Relaxed structures: P21/c Ca3WO6(10-1) on I-43m Li3NbO4(110)

2 cells of Ca3WO6(10-1) on 2 of Li3NbO4(110), with [101] along [001]; the film is strained by +4.9% and +1.7% in the plane and −2.3% along its normal. The learned potential PET-MAD placed the film on the substrate, for up to three pairs of terminations. DFT then relaxed up to 6 Å on each side of the interface, with the rest of the substrate held and the rest of the film rigid, and the same atoms of each slab alone.

The interface (42 Ca, 72 Li, 24 Nb, 180 O and 14 W atoms), relaxed in r2SCAN+rVV10:
332
Lattice="4.8263 6.8254 0 -9.6526 6.8254 0 0 0 50.4" pbc="T T F"
O -4.023 6.815 6.933
O 3.216 6.815 6.933
O -1.808 4.888 6.98
O -4.221 11.713 6.98
Li -0.569 1.458 7.08
Li -2.982 8.284 7.08
Li -2.768 3.32 7.194
Li -5.181 10.146 7.194
Nb -3.029 5.742 8.027
Nb -5.442 12.568 8.027
O -1.674 2.392 8.33
O -4.08 4.171 8.317
Li -5.261 7.381 8.328
Li 1.978 7.381 8.328
O -4.087 9.217 8.33
O -6.493 10.997 8.317
Li -0.544 4.406 8.354
O -9.044 7.637 8.433
O -1.804 7.637 8.433
Li -2.957 11.232 8.354
O -6.612 5.96 8.487
O 0.627 5.96 8.487
Li -7.675 9.55 8.655
Li -0.435 9.55 8.655
Nb -0.649 1.885 9.841
O 0.575 3.329 9.778
Li -5.417 4.974 9.757
Li 1.823 4.974 9.757
O -1.812 5.27 9.8
Nb -7.58 6.806 9.778
O -4.027 6.784 9.784
Nb -0.34 6.806 9.778
O 3.213 6.784 9.784
O -6.655 8.459 9.802
O 0.585 8.459 9.802
Nb -3.062 8.711 9.841
O -1.839 10.154 9.778
O -4.225 12.095 9.8
Li -3.123 3.282 9.863
Li -5.536 10.108 9.863
O 0.531 0.796 11.159
O -1.764 2.506 11.209
O -1.882 7.622 11.159
O -4.177 9.332 11.209
O -4.162 4.331 11.257
O -6.712 6.028 11.263
O 0.527 6.028 11.263
Li -7.74 9.507 11.265
Li -0.501 9.507 11.265
O -6.575 11.157 11.257
Li -0.5 4.287 11.418
Li -5.505 7.734 11.433
Li 1.735 7.734 11.433
Li -2.913 11.112 11.418
Nb -3.096 5.862 11.457
Nb 4.143 5.862 11.457
Li -2.925 3.306 12.663
Li -5.561 5.17 12.663
O -1.847 5.163 12.676
Li 1.679 5.17 12.663
O -4.17 6.805 12.676
O 3.07 6.805 12.676
Li -5.338 10.132 12.663
O -4.26 11.988 12.676
Li -0.734 1.757 12.839
O 0.657 3.392 12.827
Li -7.751 6.719 12.839
Li -0.512 6.719 12.839
O -6.673 8.575 12.827
Li -3.147 8.583 12.839
O 0.566 8.575 12.827
O -1.756 10.218 12.827
Nb 1.733 2.45 14.04
Nb -0.68 9.276 14.04
Li -0.655 4.345 14.093
Li -5.338 7.656 14.093
Li 1.902 7.656 14.093
Li -3.069 11.17 14.093
O 0.657 0.929 14.249
O -1.757 7.754 14.249
O -1.88 2.591 14.284
O -6.583 5.917 14.284
O 0.657 5.917 14.284
Li -2.925 6.102 14.277
Li 4.315 6.102 14.277
O -4.293 9.417 14.284
O -4.276 4.191 14.359
O 2.963 4.191 14.359
Li -0.655 1.549 15.707
Nb -2.785 3.413 15.707
O 0.762 3.413 15.707
O -1.88 5.055 15.707
Nb -5.507 5.338 15.707
Nb 1.733 5.337 15.707
Li -7.974 6.724 15.707
O -4.26 6.738 15.707
Li -0.734 6.724 15.707
O 2.979 6.738 15.707
Li -3.069 8.374 15.707
O -6.689 8.682 15.707
O 0.55 8.682 15.707
Nb -5.198 10.238 15.707
O -1.651 10.238 15.707
O -4.293 11.881 15.707
O -1.88 2.591 17.129
O -4.276 4.191 17.055
O 2.963 4.191 17.055
O -6.583 5.917 17.129
O 0.657 5.917 17.129
Li -2.925 6.102 17.136
Li 4.315 6.102 17.136
O -4.293 9.417 17.129
O 0.657 0.929 17.165
O -1.757 7.754 17.165
Li -0.655 4.345 17.321
Li -5.338 7.656 17.321
Li 1.902 7.656 17.321
Li -3.069 11.17 17.321
Nb 1.733 2.45 17.374
Nb -0.68 9.276 17.374
Li -0.734 1.757 18.574
O 0.657 3.392 18.587
Li -7.751 6.719 18.574
Li -0.512 6.719 18.574
O -6.673 8.575 18.587
Li -3.147 8.583 18.574
O 0.566 8.575 18.587
O -1.756 10.218 18.587
O -1.847 5.163 18.738
O -4.17 6.805 18.738
O 3.07 6.805 18.738
O -4.26 11.988 18.738
Li -2.925 3.306 18.75
Li -5.561 5.17 18.75
Li 1.679 5.17 18.75
Li -5.338 10.132 18.75
Nb -3.095 5.864 19.948
Li -0.505 4.261 20.037
Nb 4.141 5.86 19.95
Li -5.497 7.732 19.995
Li 1.733 7.722 20.037
Li -2.928 11.11 19.989
O -4.161 4.335 20.123
O 3.063 4.341 20.14
O -4.181 9.343 20.143
O -1.764 2.503 20.215
Li 1.887 2.69 20.19
O -6.71 6.007 20.189
Li -0.519 9.489 20.194
O 0.534 0.787 20.28
O 0.524 5.999 20.297
O -1.863 7.608 20.275
Li -3.168 3.29 21.507
Nb -3.093 8.736 21.528
Li -5.584 10.095 21.533
Nb -0.673 1.914 21.626
Li -5.517 4.967 21.612
O -4.09 6.834 21.586
O 3.182 6.798 21.645
Nb -7.595 6.851 21.624
O -6.695 8.476 21.573
O -1.855 10.149 21.634
O -4.252 12.085 21.591
O 0.555 3.316 21.676
Li 1.751 4.91 21.685
O -1.875 5.296 21.667
O 0.521 8.465 21.685
Nb -0.365 6.81 21.751
O -4.207 4.365 22.911
O -6.726 5.984 23.033
O -9.063 7.595 22.978
O -1.907 7.617 22.962
O -4.151 9.31 22.982
O -6.573 11.104 22.992
Li -3.018 11.096 23.041
O -1.762 2.445 23.063
Li -0.504 9.523 23.097
O 0.503 6.067 23.221
Li -7.69 9.426 23.186
Nb -3.171 5.862 23.263
Li 1.899 7.652 23.31
Nb -5.489 12.583 23.258
Li -5.489 7.758 23.391
Li -0.531 4.185 23.462
Li -3.096 3.343 24.001
Li -5.52 10.012 24.143
Li -2.962 8.495 24.243
O -4.252 11.778 24.394
Li -0.281 1.687 24.504
O 3.312 6.843 24.52
O -4.055 6.942 24.545
O -2.181 4.984 24.611
O -6.664 8.607 24.638
O 0.467 9.177 24.856
O 0.156 3.558 25.092
Ca -7.504 6.603 25.151
O -2.075 9.703 25.321
Ca 0.55 5.763 25.661
O 0.401 0.857 26.279
Ca 1.882 2.831 26.264
O 2.71 5.044 26.321
Ca -1.675 3.24 26.399
W -0.533 9.576 26.35
Ca -3.205 6.113 26.467
W 3.783 6.498 26.689
O 2.487 7.85 26.677
Ca -3.901 9.854 26.811
O -4.136 4.062 26.931
O -0.289 7.978 27.126
O -4.439 12.005 27.244
O -1.196 5.358 27.346
O -5.963 9.191 27.605
O -1.7 10.12 27.843
O -3.714 7.711 28.005
O 0.966 3.946 28.222
O -6.077 6.449 28.431
O 3.535 6.605 28.499
O -1.489 2.989 28.658
Ca 1.812 8.033 28.919
W -0.561 4.691 29.038
Ca -1.623 7.984 29.035
W -5.394 8.089 29.027
Ca -6.364 11.168 28.952
Ca -2.971 11.685 29.046
Ca -4.538 4.771 29.237
Ca 0.249 1.54 29.331
O 0.188 6.359 29.587
O -4.463 9.793 29.617
O -2.269 5.22 29.915
O -7.013 8.586 29.959
O 0.465 9.515 30.168
O -4.165 13.061 30.311
O 0.057 3.822 30.642
O -4.769 7.234 30.642
O 3.325 7.864 30.865
O -1.501 11.277 30.865
O 2.942 5.136 31.164
O -1.884 8.548 31.164
Ca -2.002 3.291 31.655
Ca -6.828 6.704 31.655
Ca 1.856 3.018 31.769
Ca -2.97 6.43 31.769
W 4.272 6.43 31.768
W -0.554 9.842 31.768
Ca 0.889 6.158 31.885
Ca -3.937 9.571 31.885
O -4.053 4.315 32.372
O -8.879 7.727 32.372
O 0.393 8.41 32.673
O -4.433 11.823 32.673
O -1.168 5.628 32.897
O -5.995 9.041 32.897
O 3.206 6.691 33.336
O -1.621 10.104 33.336
O 1.105 4.298 33.562
O -3.722 7.711 33.562
O -1.343 3.025 33.86
O -6.17 6.437 33.86
Ca -1.432 7.99 34.349
Ca -6.258 11.403 34.349
W -0.565 4.709 34.464
W -5.391 8.122 34.464
Ca 1.849 8.119 34.466
Ca -2.977 11.532 34.466
Ca 0.302 1.427 34.576
Ca -4.524 4.839 34.576
O 0.216 6.395 35.069
O -4.611 9.807 35.069
O -2.236 5.121 35.365
O -7.062 8.534 35.365
O 0.495 9.553 35.593
O -4.331 12.965 35.593
O 0.036 3.793 36.032
O -4.79 7.205 36.032
O 3.305 7.835 36.255
O -1.522 11.248 36.255
O 2.921 5.107 36.553
O -1.905 8.519 36.553
Ca -2.022 3.262 37.044
Ca -6.849 6.675 37.044
Ca 1.836 2.989 37.159
Ca -2.99 6.401 37.159
W 4.252 6.401 37.157
W -0.575 9.813 37.157
Ca 0.869 6.129 37.275
Ca -3.958 9.542 37.275
O -4.073 4.286 37.762
O -8.9 7.698 37.762
O 0.373 8.381 38.062
O -4.454 11.794 38.062
O -1.189 5.599 38.286
O -6.015 9.012 38.286
O 3.11 6.669 38.68
O -1.717 10.082 38.68
O 1.094 4.254 38.921
O -3.732 7.667 38.921
O -1.38 2.998 39.264
O -6.207 6.41 39.264
Ca -1.502 7.973 39.71
Ca -6.328 11.386 39.71
Ca 0.467 1.633 39.948
W -0.56 4.704 39.868
Ca -4.359 5.046 39.948
W -5.386 8.117 39.868
Ca 1.861 8.128 39.871
Ca -2.966 11.54 39.871
O 0.198 6.396 40.441
O -4.628 9.809 40.441
O 0.174 9.523 40.689
O -4.653 12.936 40.689
O -2.188 5.151 40.759
O -7.014 8.564 40.759
O 0.098 3.682 41.323
O -4.728 7.095 41.323
O 2.759 5.199 42.019
O -2.068 8.612 42.019
O 2.866 7.81 42.128
O -1.961 11.222 42.128
W 4.246 6.466 42.301
W -0.58 9.879 42.301
Ca 2.013 3.049 42.644
Ca -1.845 3.511 42.619
Ca -2.814 6.461 42.644
Ca -6.671 6.924 42.619
O 0.642 1.024 42.651
O -4.184 4.437 42.651
Ca 0.697 6.465 42.69
Ca -4.13 9.878 42.69
O -1.075 5.382 43.428
O -5.901 8.795 43.428
O 0.141 8.752 43.488
O -4.685 12.165 43.488

The strained slab of P21/c Ca3WO6(10-1) alone (42 Ca, 84 O and 14 W atoms), relaxed in r2SCAN+rVV10:
140
Lattice="4.8263 6.8254 0 -9.6526 6.8254 0 0 0 32" pbc="T T F"
O -1.435 9.472 6.85
O 3.57 7.288 6.942
O 0.218 4.057 7.045
O -4.567 7.225 7.118
O -3.546 3.405 7.481
Ca -1.339 2.726 7.677
Ca 1.893 3.031 7.94
Ca -3.304 5.701 7.911
Ca 0.749 5.885 8.022
Ca -3.765 9.045 7.972
Ca -6.462 6.641 8.119
O 3.22 4.91 8.154
W -0.387 9.779 8.221
W 4.355 6.39 8.274
O -3.773 12.126 8.351
O 0.745 1.107 8.568
O -5.168 4.754 8.871
O 0.295 8.199 8.937
O -5.911 8.907 9.028
O -1.273 5.688 9.187
O -1.895 9.651 9.451
O 1.037 4.276 9.807
O 3.521 6.809 9.859
O -3.833 7.449 9.87
O -1.373 3.046 10.114
O -6.423 6.599 10.412
Ca -1.576 7.741 10.61
Ca -2.917 11.461 10.602
W -0.604 4.707 10.698
W -5.396 8.191 10.709
Ca -6.463 11.285 10.688
Ca 1.815 8.135 10.757
Ca 0.365 1.49 10.867
Ca -4.545 5.123 11.069
O -4.574 9.868 11.231
O 0.24 6.392 11.316
O -7.03 8.882 11.568
O -2.242 5.208 11.653
O 0.527 9.665 11.853
O -4.276 12.986 11.892
O 0.04 3.857 12.293
O -4.786 7.27 12.293
O -1.518 1.074 12.516
O -6.344 4.487 12.516
O 2.925 5.171 12.815
O -1.901 8.584 12.815
Ca -2.018 3.326 13.306
Ca -6.845 6.739 13.306
Ca 1.84 3.053 13.421
Ca -2.986 6.465 13.421
W 4.256 6.465 13.419
W -0.571 9.877 13.419
Ca 0.873 6.193 13.537
Ca -3.954 9.606 13.537
O -4.069 4.35 14.023
O -8.896 7.763 14.023
O 0.376 8.445 14.324
O -4.45 11.858 14.324
O -1.185 5.663 14.548
O -6.011 9.076 14.548
O 3.189 6.726 14.987
O -1.637 10.139 14.987
O 1.088 4.334 15.213
O -3.738 7.746 15.213
O -1.36 3.06 15.511
O -6.186 6.472 15.511
Ca -1.449 8.025 16.001
Ca -6.275 11.438 16.001
W -0.582 4.744 16.116
W -5.408 8.157 16.116
Ca 1.833 8.154 16.117
Ca -2.994 11.567 16.117
Ca 0.286 1.462 16.227
Ca -4.541 4.875 16.227
O 0.199 6.43 16.72
O -4.627 9.843 16.72
O -2.252 5.156 17.016
O -7.078 8.569 17.016
O 0.479 9.588 17.245
O -4.347 13.001 17.245
O 0.02 3.828 17.683
O -4.806 7.24 17.683
O 3.288 7.87 17.906
O -1.538 11.283 17.906
O 2.905 5.142 18.204
O -1.921 8.555 18.204
Ca -2.039 3.297 18.696
Ca -6.865 6.71 18.696
Ca 1.819 3.024 18.81
Ca -3.007 6.436 18.81
W 4.235 6.436 18.808
W -0.591 9.848 18.808
Ca 0.852 6.165 18.926
Ca -3.974 9.577 18.926
O -4.09 4.321 19.413
O -8.916 7.734 19.413
O 0.356 8.416 19.713
O -4.47 11.829 19.713
O -1.205 5.634 19.937
O -6.032 9.047 19.937
O 3.093 6.704 20.331
O -1.733 10.117 20.331
O 1.077 4.289 20.572
O -3.749 7.702 20.572
O -1.397 3.033 20.915
O -6.223 6.446 20.915
Ca -1.518 8.009 21.361
Ca -6.345 11.421 21.361
W -0.576 4.739 21.519
W -5.403 8.152 21.519
Ca 1.844 8.163 21.523
Ca -2.982 11.576 21.523
Ca 0.451 1.668 21.599
Ca -4.376 5.081 21.599
O 0.182 6.431 22.093
O -4.645 9.844 22.093
O 0.157 9.558 22.34
O -4.669 12.971 22.34
O -2.204 5.186 22.41
O -7.03 8.599 22.41
O 0.082 3.717 22.975
O -4.745 7.13 22.975
O 2.742 5.235 23.671
O -2.084 8.647 23.671
O 2.849 7.845 23.779
O -1.977 11.257 23.779
W 4.229 6.501 23.953
W -0.597 9.914 23.953
O 0.626 1.06 24.302
Ca 1.996 3.084 24.296
Ca -1.862 3.547 24.271
O -4.2 4.472 24.302
Ca -2.83 6.496 24.296
Ca 0.68 6.501 24.341
Ca -6.688 6.959 24.271
Ca -4.146 9.913 24.341
O -1.091 5.418 25.079
O -5.917 8.83 25.079
O 0.124 8.788 25.139
O -4.702 12.2 25.139

The interface (42 Ca, 72 Li, 24 Nb, 180 O and 14 W atoms), relaxed in r2SCAN+rVV10:
332
Lattice="4.8263 6.8254 0 -9.6526 6.8254 0 0 0 50.4" pbc="T T F"
O -1.834 5.027 6.616
O -4.298 6.767 6.618
O 2.942 6.767 6.618
O -4.248 11.852 6.616
Li -2.736 3.428 6.828
Li -5.501 5.383 6.834
Li 1.738 5.383 6.834
Li -5.149 10.254 6.828
Nb -3.019 5.96 7.634
Nb -5.432 12.786 7.634
O -4.184 4.314 7.853
O -6.598 11.14 7.853
O -1.822 2.509 8.124
Li -0.711 4.368 8.093
O -6.675 5.939 8.126
O 0.564 5.939 8.126
O -9.096 7.607 8.147
Li -5.293 7.61 8.095
O -1.857 7.607 8.147
Li 1.947 7.61 8.095
O -4.235 9.335 8.124
Li -3.124 11.193 8.093
Li -7.689 9.596 8.287
Li -0.45 9.596 8.287
O 0.563 3.337 9.428
O -6.689 8.466 9.43
O 0.55 8.466 9.43
O -1.85 10.163 9.428
Nb -0.687 1.913 9.471
Li -3.118 3.368 9.475
Li -5.438 5.006 9.477
Li 1.801 5.006 9.477
O -1.857 5.27 9.46
Nb -7.617 6.813 9.47
O -4.063 6.83 9.46
Nb -0.377 6.813 9.47
O 3.177 6.83 9.46
Nb -3.1 8.739 9.471
Li -5.531 10.193 9.475
O -4.27 12.095 9.46
O -9.1 7.604 10.827
O -1.86 7.604 10.827
O -1.738 2.503 10.912
Li 1.899 2.685 10.919
O -4.17 4.341 10.9
O 3.07 4.341 10.9
O -6.712 6.02 10.913
O 0.528 6.02 10.913
O -4.151 9.328 10.912
Li -0.514 9.51 10.919
Li -0.517 4.251 11.102
Nb -3.09 5.869 11.119
Nb 4.149 5.868 11.119
Li -5.475 7.756 11.101
Li 1.764 7.756 11.101
Li -2.93 11.076 11.102
Li -2.925 3.306 12.327
Li -5.561 5.17 12.327
O -1.847 5.163 12.34
Li 1.679 5.17 12.327
O -4.17 6.805 12.34
O 3.07 6.805 12.34
Li -5.338 10.132 12.327
O -4.26 11.988 12.34
Li -0.734 1.757 12.503
O 0.657 3.392 12.491
Li -7.751 6.719 12.503
Li -0.512 6.719 12.503
O -6.673 8.575 12.491
Li -3.147 8.583 12.503
O 0.566 8.575 12.491
O -1.756 10.218 12.491
Nb 1.733 2.45 13.704
Nb -0.68 9.276 13.704
Li -0.655 4.345 13.756
Li -5.338 7.656 13.756
Li 1.902 7.656 13.756
Li -3.069 11.17 13.756
O 0.657 0.929 13.913
O -1.88 2.591 13.948
O -6.583 5.917 13.948
O 0.657 5.917 13.948
Li -2.925 6.102 13.941
Li 4.315 6.102 13.941
O -1.757 7.754 13.913
O -4.293 9.417 13.948
O -4.276 4.191 14.023
O 2.963 4.191 14.023
Li -0.655 1.549 15.371
Nb -2.785 3.413 15.371
O 0.762 3.413 15.371
O -1.88 5.055 15.371
Nb -5.507 5.338 15.371
Nb 1.733 5.337 15.371
Li -7.974 6.724 15.371
O -4.26 6.738 15.371
Li -0.734 6.724 15.371
O 2.979 6.738 15.371
Li -3.069 8.374 15.371
O -6.689 8.682 15.371
O 0.55 8.682 15.371
Nb -5.198 10.238 15.371
O -1.651 10.238 15.371
O -4.293 11.881 15.371
O -4.276 4.191 16.718
O 2.963 4.191 16.718
O 0.657 0.929 16.828
O -1.88 2.591 16.793
O -6.583 5.917 16.793
O 0.657 5.917 16.793
Li -2.925 6.102 16.8
Li 4.315 6.102 16.8
O -1.757 7.754 16.828
O -4.293 9.417 16.793
Nb 1.733 2.45 17.037
Li -0.655 4.345 16.985
Li -5.338 7.656 16.985
Li 1.902 7.656 16.985
Nb -0.68 9.276 17.037
Li -3.069 11.17 16.985
Li -0.734 1.757 18.238
Li -7.751 6.719 18.238
Li -0.512 6.719 18.238
Li -3.147 8.583 18.238
O 0.657 3.392 18.251
O -6.673 8.575 18.251
O 0.566 8.575 18.251
O -1.756 10.218 18.251
Li -2.925 3.306 18.414
Li -5.561 5.17 18.414
O -1.847 5.163 18.401
Li 1.679 5.17 18.414
O -4.17 6.805 18.401
O 3.07 6.805 18.401
Li -5.338 10.132 18.414
O -4.26 11.988 18.401
Nb -3.088 5.871 19.612
Nb 4.14 5.858 19.627
Li -5.503 7.749 19.641
Li 1.788 7.75 19.63
Li -2.938 11.088 19.642
Li -0.526 4.213 19.652
O -1.759 2.478 19.845
O -4.166 4.349 19.822
O 3.06 4.332 19.759
O -6.724 5.987 19.849
O 0.53 6.047 19.824
O -4.135 9.331 19.81
O 0.544 0.774 19.939
Li 1.875 2.66 19.878
O -1.852 7.613 19.922
Li -0.516 9.534 19.855
Li 1.748 4.909 21.145
Li -3.149 3.308 21.24
Li -5.472 5.005 21.23
O -6.67 8.425 21.228
Li -5.616 10.113 21.188
Nb -0.69 1.902 21.296
O 0.489 3.346 21.276
O -1.85 5.295 21.282
Nb -7.626 6.837 21.274
O -4.045 6.835 21.289
O 3.152 6.81 21.298
Nb -0.366 6.857 21.262
Nb -3.094 8.765 21.262
O -4.279 12.065 21.31
O 0.529 8.501 21.373
O -1.848 10.184 21.352
O 3.089 4.375 22.514
O -1.851 2.48 22.629
Li -0.719 4.33 22.577
O 0.524 5.93 22.605
O -9.172 7.489 22.634
O -1.846 7.634 22.627
Li -5.343 7.657 22.632
O -4.253 9.305 22.582
O -4.099 4.427 22.719
O -6.692 6.011 22.663
Li 1.911 7.56 22.664
Li -3.087 11.14 22.699
Li -0.59 9.683 22.783
Nb -3.002 5.961 22.998
Nb -5.494 12.629 23.064
Li 1.675 4.909 23.536
Li -5.609 9.964 23.68
Li -2.899 3.361 23.846
Li -5.443 5.389 23.829
O -1.767 5.096 24.136
Li -8.245 8.401 24.081
O -4.173 6.87 24.151
O -4.513 11.517 24.212
O 2.752 6.37 24.257
O -1.075 10.733 24.738
O -6.789 9.315 24.91
O -0.161 2.06 25.121
O -3.504 2.61 25.473
O -8.289 6.749 25.461
Ca -2.58 7.349 26.008
Ca -3.008 11.165 25.996
Ca 2.878 4.255 26.131
Ca -1.317 4.013 26.16
O -3.549 5.178 26.213
Ca 1.563 7.262 26.164
Ca -6.203 7.636 26.204
W -4.789 3.774 26.263
W 0.121 0.857 26.45
O -1.276 9.23 26.766
O 3.686 6.395 26.883
O -6 5.276 27.048
O 0.717 5.045 27.066
O -4.205 8.273 27.236
O -0.739 2.227 27.507
O -8.212 7.688 27.774
O -1.567 6.289 27.854
O -4.088 3.507 28.031
O -6.35 9.872 27.955
O -3.966 10.952 28.195
O 0.929 7.441 28.365
Ca -4.011 5.743 28.631
Ca 1.094 2.846 28.843
W -0.012 5.833 28.799
W -4.742 9.22 28.805
Ca -7.223 5.863 28.891
Ca -2.374 2.392 28.987
Ca -0.869 9.031 28.995
Ca -5.724 12.317 29.135
O -0.799 4.188 29.413
O -5.554 7.559 29.39
O 1.654 5.173 29.681
O -3.128 8.863 29.76
O -5.904 4.393 30.022
O -1.136 0.832 30.054
O -0.595 6.686 30.423
O -5.421 10.098 30.423
O 0.963 9.469 30.646
O -3.863 12.881 30.646
O 1.346 1.959 30.944
O -3.48 5.372 30.944
Ca 1.464 7.216 31.436
Ca -3.362 10.629 31.436
W 0.016 0.665 31.549
W -4.81 4.078 31.549
Ca 2.432 4.077 31.55
Ca -2.394 7.49 31.55
Ca -1.427 4.349 31.666
Ca -6.253 7.762 31.666
O 3.515 6.193 32.153
O -1.311 9.605 32.153
O -0.931 2.097 32.454
O -5.757 5.51 32.454
O 0.631 4.879 32.677
O -4.196 8.292 32.677
O -3.743 3.817 33.117
O -8.57 7.229 33.117
O -1.642 6.209 33.343
O -6.469 9.622 33.343
O 0.806 7.483 33.641
O -4.021 10.896 33.641
Ca 0.894 2.518 34.13
Ca -3.932 5.93 34.13
Ca -2.387 2.389 34.247
Ca -7.213 5.801 34.247
W 0.027 5.798 34.245
W -4.799 9.211 34.245
Ca 3.986 5.668 34.357
Ca -0.84 9.081 34.357
O -0.753 4.113 34.85
O -5.58 7.525 34.85
O 1.698 5.386 35.145
O -3.128 8.799 35.145
O -1.033 0.955 35.374
O -5.86 4.367 35.374
O -0.574 6.715 35.812
O -5.401 10.127 35.812
O 0.984 9.498 36.035
O -3.842 12.911 36.035
O 1.367 1.988 36.334
O -3.459 5.401 36.334
Ca 1.485 7.245 36.825
Ca -3.342 10.658 36.825
W 0.037 0.694 36.938
W -4.789 4.107 36.938
Ca 2.453 4.106 36.94
Ca -2.374 7.519 36.94
Ca -1.406 4.378 37.055
Ca -6.233 7.791 37.055
O 3.535 6.222 37.542
O -1.291 9.635 37.542
O -0.91 2.126 37.843
O -5.737 5.539 37.843
O 0.651 4.909 38.067
O -4.175 8.321 38.067
O -3.704 3.832 38.467
O -8.53 7.245 38.467
O -1.616 6.229 38.821
O -6.442 9.642 38.821
O 0.831 7.461 39.116
O -3.995 10.873 39.116
Ca -2.378 2.341 39.494
Ca -7.204 5.753 39.494
Ca 0.82 2.387 39.66
W 0.028 5.744 39.663
Ca -4.007 5.799 39.66
W -4.798 9.156 39.663
Ca 4.062 5.767 39.779
Ca -0.764 9.18 39.779
O -0.77 4.09 40.232
O -5.596 7.502 40.232
O 1.744 5.288 40.509
O -3.083 8.701 40.509
O -0.986 1.021 40.676
O -5.812 4.434 40.676
O -3.69 2.751 41.311
O -8.516 6.163 41.311
O -0.414 6.583 41.374
O -5.24 9.996 41.374
O 1.327 2.064 41.864
O -3.499 5.476 41.864
Ca 1.733 7.411 41.898
Ca -3.094 10.824 41.898
Ca 2.536 4.003 42.139
Ca -2.29 7.415 42.139
Ca -1.863 3.824 42.303
Ca -6.689 7.237 42.303
W -0.045 0.629 42.507
W -4.871 4.042 42.507
O 3.534 6.035 42.642
O -1.293 9.448 42.642
O -1.209 1.845 43.186
O -6.035 5.258 43.186
O -3.708 3.708 43.798
O -8.534 7.121 43.798

The strained slab of P21/c Ca3WO6(10-1) alone (42 Ca, 84 O and 14 W atoms), relaxed in r2SCAN+rVV10:
140
Lattice="4.8263 6.8254 0 -9.6526 6.8254 0 0 0 33.6" pbc="T T F"
O -1.06 1.034 7.244
O -5.884 4.447 7.244
O -3.547 2.925 7.872
O -8.373 6.341 7.87
O 1.331 2.158 8.421
O -3.491 5.568 8.419
W 0.103 0.724 8.544
W -4.721 4.136 8.544
Ca 1.925 7.761 8.735
Ca -2.899 11.178 8.734
Ca 2.359 4.185 8.896
Ca -2.466 7.598 8.894
Ca -1.678 4.189 9.146
Ca -6.506 7.603 9.147
O 3.561 6.116 9.189
O -1.267 9.53 9.189
O -1.093 2.015 9.73
O 0.477 5.005 9.671
O -5.919 5.43 9.73
O -4.348 8.408 9.677
O -3.788 3.751 10.379
O -8.614 7.161 10.379
O -1.68 6.312 10.527
O -6.505 9.721 10.526
O 0.835 7.502 10.814
O -3.992 10.912 10.812
Ca 0.817 2.422 11.258
Ca -4.009 5.839 11.256
Ca 4.067 5.788 11.39
W 0.034 5.852 11.383
Ca -0.76 9.201 11.39
W -4.792 9.263 11.384
Ca -2.394 2.431 11.549
Ca -7.219 5.843 11.55
O -0.771 4.135 11.931
O -5.598 7.548 11.935
O 1.677 5.361 12.227
O -3.149 8.775 12.23
O -1.067 0.938 12.57
O -5.894 4.35 12.571
O -0.595 6.685 12.977
O -5.421 10.097 12.977
O 0.963 9.468 13.2
O -3.863 12.88 13.2
O 1.347 1.958 13.498
O -3.48 5.371 13.498
Ca 1.464 7.215 13.99
Ca -3.362 10.628 13.99
W 0.017 0.664 14.102
W -4.81 4.077 14.102
Ca 2.432 4.076 14.104
Ca -2.394 7.489 14.104
Ca -1.427 4.348 14.22
Ca -6.253 7.761 14.22
O 3.515 6.192 14.707
O -1.311 9.604 14.707
O -0.931 2.096 15.008
O -5.757 5.509 15.008
O 0.631 4.878 15.231
O -4.196 8.291 15.231
O -3.743 3.816 15.671
O -8.569 7.228 15.671
O -1.642 6.208 15.897
O -6.469 9.621 15.897
O 0.806 7.482 16.195
O -4.021 10.895 16.195
Ca 0.894 2.517 16.684
Ca -3.932 5.929 16.684
Ca -2.387 2.388 16.801
Ca -7.213 5.8 16.801
W 0.027 5.798 16.799
W -4.799 9.21 16.799
Ca 3.986 5.667 16.911
Ca -0.84 9.08 16.911
O -0.753 4.112 17.404
O -5.58 7.524 17.404
O 1.698 5.385 17.7
O -3.128 8.798 17.7
O -1.033 0.954 17.928
O -5.859 4.367 17.928
O -0.574 6.714 18.366
O -5.4 10.127 18.366
O 0.984 9.497 18.59
O -3.842 12.909 18.59
O 1.367 1.987 18.888
O -3.459 5.4 18.888
Ca 1.485 7.244 19.379
Ca -3.342 10.657 19.379
W 0.037 0.693 19.492
W -4.789 4.106 19.492
Ca 2.453 4.105 19.494
Ca -2.374 7.518 19.494
Ca -1.406 4.377 19.61
Ca -6.233 7.79 19.61
O 3.536 6.221 20.096
O -1.291 9.634 20.096
O -0.91 2.125 20.397
O -5.736 5.538 20.397
O 0.651 4.907 20.621
O -4.175 8.32 20.621
O -3.704 3.831 21.021
O -8.53 7.244 21.021
O -1.616 6.228 21.375
O -6.442 9.641 21.375
O 0.831 7.46 21.67
O -3.995 10.872 21.67
Ca -2.377 2.34 22.048
Ca -7.204 5.752 22.048
Ca 0.82 2.386 22.215
W 0.028 5.743 22.217
Ca -4.007 5.798 22.215
W -4.798 9.155 22.217
Ca 4.062 5.766 22.333
Ca -0.764 9.179 22.333
O -0.77 4.089 22.786
O -5.596 7.501 22.786
O 1.744 5.287 23.063
O -3.082 8.7 23.063
O -0.986 1.02 23.23
O -5.812 4.433 23.23
O -3.69 2.75 23.865
O -8.516 6.162 23.865
O -0.414 6.582 23.928
O -5.24 9.995 23.928
O 1.328 2.063 24.418
O -3.499 5.475 24.418
Ca 1.733 7.41 24.452
Ca -3.093 10.823 24.452
Ca 2.537 4.002 24.693
Ca -2.29 7.414 24.693
Ca -1.863 3.823 24.857
Ca -6.689 7.236 24.857
W -0.045 0.628 25.061
W -4.871 4.041 25.061
O 3.534 6.035 25.196
O -1.292 9.447 25.196
O -1.208 1.844 25.74
O -6.035 5.257 25.74
O -3.708 3.707 26.352
O -8.534 7.12 26.352
